Relaxed structures: Fm-3m SnTe(111) on R-3m NaHoS2(0001)

6 cells of SnTe(111) on 8 of NaHoS2(0001), with [11-2] along [1-210]; the film is strained by +1.3% and +1.3% in the plane and −1.7% along its normal. The learned potential PET-MAD placed the film on the substrate, for up to three pairs of terminations. DFT then relaxed up to 6 Å on each side of the interface, with the rest of the substrate held and the rest of the film rigid, and the same atoms of each slab alone.

The interface (24 Ho, 24 Na, 48 S, 42 Sn and 42 Te atoms), relaxed in r2SCAN+rVV10:
180
Lattice="-7.8649 0 0 0 -13.6224 0 0 0 60.48" pbc="T T F"
Na -5.927 -10.233 7.819
Na -0.028 -6.827 7.819
Na -1.995 -3.422 7.819
Na -3.961 -0.016 7.819
S -3.944 -11.358 9.177
S -7.86 -11.347 9.234
S -5.91 -7.953 9.177
S -1.961 -7.942 9.234
S -3.928 -4.536 9.234
S -0.011 -4.547 9.177
S -5.894 -1.13 9.234
S -1.977 -1.142 9.177
Ho -1.95 -12.48 10.702
Ho -3.916 -9.074 10.702
Ho -5.882 -5.668 10.702
Ho -7.848 -2.263 10.702
Ho -5.92 -12.499 10.761
Ho -0.022 -9.094 10.761
Ho -1.988 -5.688 10.761
Ho -3.954 -2.283 10.761
S -3.913 -13.609 12.251
S -5.879 -10.204 12.251
S -1.988 -10.228 12.254
S -7.846 -6.798 12.251
S -3.954 -6.823 12.254
S -5.92 -3.417 12.254
S -1.947 -3.392 12.251
S -0.021 -0.011 12.254
Na -3.932 -11.352 14.032
Na 0 -11.352 14.032
Na -5.899 -7.946 14.032
Na -1.966 -7.946 14.032
Na -3.932 -4.541 14.032
Na 0 -4.541 14.032
Na -5.899 -1.135 14.032
Na -1.966 -1.135 14.032
S -5.899 -12.487 15.801
S -1.966 -12.487 15.801
S -3.932 -9.082 15.801
S 0 -9.082 15.801
S -5.899 -5.676 15.801
S -1.966 -5.676 15.801
S -3.932 -2.27 15.801
S 0 -2.27 15.801
Ho -5.899 -10.217 17.307
Ho -1.966 -10.217 17.307
Ho -3.932 -6.811 17.307
Ho 0 -6.811 17.307
Ho -5.899 -3.406 17.307
Ho -1.966 -3.406 17.307
Ho -3.932 0 17.307
Ho 0 0 17.307
S -3.932 -11.352 18.812
S 0 -11.352 18.812
S -5.899 -7.946 18.812
S -1.966 -7.946 18.812
S -3.932 -4.541 18.812
S 0 -4.541 18.812
S -5.899 -1.135 18.812
S -1.966 -1.135 18.812
Na -5.899 -12.487 20.582
Na -1.966 -12.487 20.582
Na -3.932 -9.082 20.582
Na 0 -9.082 20.582
Na -5.899 -5.676 20.582
Na -1.966 -5.676 20.582
Na -3.932 -2.27 20.582
Na 0 -2.27 20.582
S -5.916 -3.383 22.337
S -1.973 -3.387 22.334
S -3.93 -13.612 22.36
S -0.002 -13.609 22.376
S -5.913 -10.216 22.381
S -1.958 -10.221 22.389
S -3.934 -6.815 22.368
S -0.004 -6.808 22.36
Ho -3.946 -4.527 23.808
Ho -0.019 -4.537 23.833
Ho -3.936 -11.336 23.888
Ho -0.004 -11.347 23.94
Ho -5.915 -7.955 23.87
Ho -1.946 -7.959 23.902
Ho -5.901 -1.106 23.858
Ho -1.965 -1.122 23.853
S -1.999 -5.633 25.343
S -3.932 -2.28 25.345
S -5.883 -12.494 25.393
S -2.021 -12.54 25.377
S -7.83 -9.078 25.373
S -3.935 -9.052 25.362
S -5.931 -5.562 25.392
S -7.852 -2.291 25.359
Na -4.067 -6.763 26.863
Na -1.79 -3.46 27.117
Na -5.538 -10.319 27.185
Na -4.134 -0.185 27.211
Sn -6.01 -3.293 27.351
Sn -0.797 -11.807 27.885
Sn -0.775 -7.358 27.991
Te -7.324 -0.518 29.255
Te -3.331 -11.734 29.356
Te -7.438 -4.996 29.387
Te -3.575 -2.729 29.438
Te -7.302 -9.455 29.586
Te -3.335 -7.285 29.628
Sn -2.09 -0.506 31.084
Sn -2.211 -4.905 31.197
Sn -6.104 -11.984 31.285
Sn -2.127 -9.549 31.293
Sn -6.073 -2.708 31.335
Sn -6.045 -7.294 31.4
Te -0.766 -11.866 33.046
Te -4.757 -9.55 33.049
Te -4.713 -0.453 33.02
Te -0.797 -7.237 33.087
Te -4.745 -4.943 33.074
Te -0.822 -2.679 33.091
Sn -3.436 -11.803 34.869
Sn -7.368 -9.533 34.869
Sn -3.436 -7.262 34.869
Sn -7.368 -4.992 34.869
Sn -3.436 -2.722 34.869
Sn -7.368 -0.451 34.869
Te -6.058 -11.803 36.668
Te -2.125 -9.533 36.668
Te -6.058 -7.262 36.668
Te -2.125 -4.992 36.668
Te -6.058 -2.722 36.668
Te -2.125 -0.451 36.668
Sn -0.814 -11.803 38.467
Sn -4.747 -9.533 38.467
Sn -0.814 -7.262 38.467
Sn -4.747 -4.992 38.467
Sn -0.814 -2.722 38.467
Sn -4.747 -0.451 38.467
Te -3.436 -11.803 40.266
Te -7.368 -9.533 40.266
Te -3.436 -7.262 40.266
Te -7.368 -4.992 40.266
Te -3.436 -2.722 40.266
Te -7.368 -0.451 40.266
Sn -6.058 -11.803 42.064
Sn -2.125 -9.533 42.064
Sn -6.058 -7.262 42.064
Sn -2.125 -4.992 42.064
Sn -6.058 -2.722 42.064
Sn -2.125 -0.451 42.064
Te -0.814 -11.803 43.863
Te -4.747 -9.533 43.863
Te -0.814 -7.262 43.863
Te -4.747 -4.992 43.863
Te -0.814 -2.722 43.863
Te -4.747 -0.451 43.863
Sn -3.436 -11.803 45.662
Sn -7.368 -9.533 45.662
Sn -3.436 -7.262 45.662
Sn -7.368 -4.992 45.662
Sn -3.436 -2.722 45.662
Sn -7.368 -0.451 45.662
Te -2.187 -9.531 47.445
Te -2.187 -4.99 47.445
Te -2.187 -0.449 47.445
Te -6.02 -11.802 47.507
Te -6.02 -7.261 47.507
Te -6.02 -2.72 47.507
Sn -4.703 -9.536 49.151
Sn -4.703 -4.995 49.151
Sn -4.703 -0.455 49.151
Sn -0.758 -11.794 49.441
Sn -0.758 -7.253 49.441
Sn -0.758 -2.712 49.441
Te -7.456 -9.525 51.111
Te -7.456 -4.984 51.111
Te -7.456 -0.444 51.111
Te -3.373 -11.797 51.165
Te -3.373 -7.256 51.165
Te -3.373 -2.716 51.165
Sn -2.062 -9.53 52.623
Sn -2.062 -4.989 52.623
Sn -2.062 -0.448 52.623

The strained slab of Fm-3m SnTe(111) alone (42 Sn and 42 Te atoms), relaxed in r2SCAN+rVV10:
84
Lattice="-7.8649 0 0 0 -13.6224 0 0 0 38.4" pbc="T T F"
Sn -0.883 -11.765 6.927
Sn -0.882 -7.224 6.925
Sn -0.882 -2.683 6.925
Te -7.382 -9.494 8.336
Te -7.382 -4.953 8.335
Te -7.382 -0.413 8.336
Te -3.385 -11.764 8.368
Te -3.383 -7.224 8.368
Te -3.384 -2.683 8.368
Sn -2.18 -9.493 10.03
Sn -2.18 -4.952 10.029
Sn -2.18 -0.412 10.03
Sn -6.112 -11.768 10.363
Sn -6.111 -7.226 10.363
Sn -6.111 -2.686 10.363
Te -0.779 -11.767 12.024
Te -4.758 -9.496 11.972
Te -0.778 -7.226 12.023
Te -4.758 -4.955 11.972
Te -0.779 -2.685 12.023
Te -4.758 -0.414 11.972
Sn -3.442 -11.767 13.803
Sn -7.375 -9.497 13.803
Sn -3.442 -7.227 13.803
Sn -7.375 -4.956 13.803
Sn -3.442 -2.686 13.803
Sn -7.375 -0.415 13.803
Te -6.064 -11.767 15.601
Te -2.132 -9.497 15.601
Te -6.064 -7.227 15.601
Te -2.132 -4.956 15.601
Te -6.064 -2.686 15.601
Te -2.132 -0.415 15.601
Sn -0.821 -11.767 17.4
Sn -4.753 -9.497 17.4
Sn -0.821 -7.227 17.4
Sn -4.753 -4.956 17.4
Sn -0.821 -2.686 17.4
Sn -4.753 -0.415 17.4
Te -3.442 -11.767 19.199
Te -7.375 -9.497 19.199
Te -3.442 -7.227 19.199
Te -7.375 -4.956 19.199
Te -3.442 -2.686 19.199
Te -7.375 -0.415 19.199
Sn -6.064 -11.767 20.998
Sn -2.132 -9.497 20.998
Sn -6.064 -7.227 20.998
Sn -2.132 -4.956 20.998
Sn -6.064 -2.686 20.998
Sn -2.132 -0.415 20.998
Te -0.821 -11.767 22.797
Te -4.753 -9.497 22.797
Te -0.821 -7.227 22.797
Te -4.753 -4.956 22.797
Te -0.821 -2.686 22.797
Te -4.753 -0.415 22.797
Sn -3.442 -11.767 24.595
Sn -7.375 -9.497 24.595
Sn -3.442 -7.227 24.595
Sn -7.375 -4.956 24.595
Sn -3.442 -2.686 24.595
Sn -7.375 -0.415 24.595
Te -6.027 -11.766 26.44
Te -2.193 -9.495 26.378
Te -6.027 -7.225 26.44
Te -2.193 -4.955 26.378
Te -6.027 -2.684 26.44
Te -2.193 -0.414 26.378
Sn -4.71 -9.5 28.084
Sn -4.71 -4.96 28.084
Sn -4.71 -0.419 28.084
Sn -0.764 -11.758 28.375
Sn -0.764 -7.218 28.375
Sn -0.764 -2.677 28.375
Te -7.462 -9.489 30.044
Te -7.462 -4.949 30.044
Te -7.462 -0.408 30.044
Te -3.379 -11.761 30.098
Te -3.379 -7.221 30.098
Te -3.379 -2.68 30.098
Sn -2.068 -9.494 31.556
Sn -2.068 -4.953 31.556
Sn -2.068 -0.412 31.556
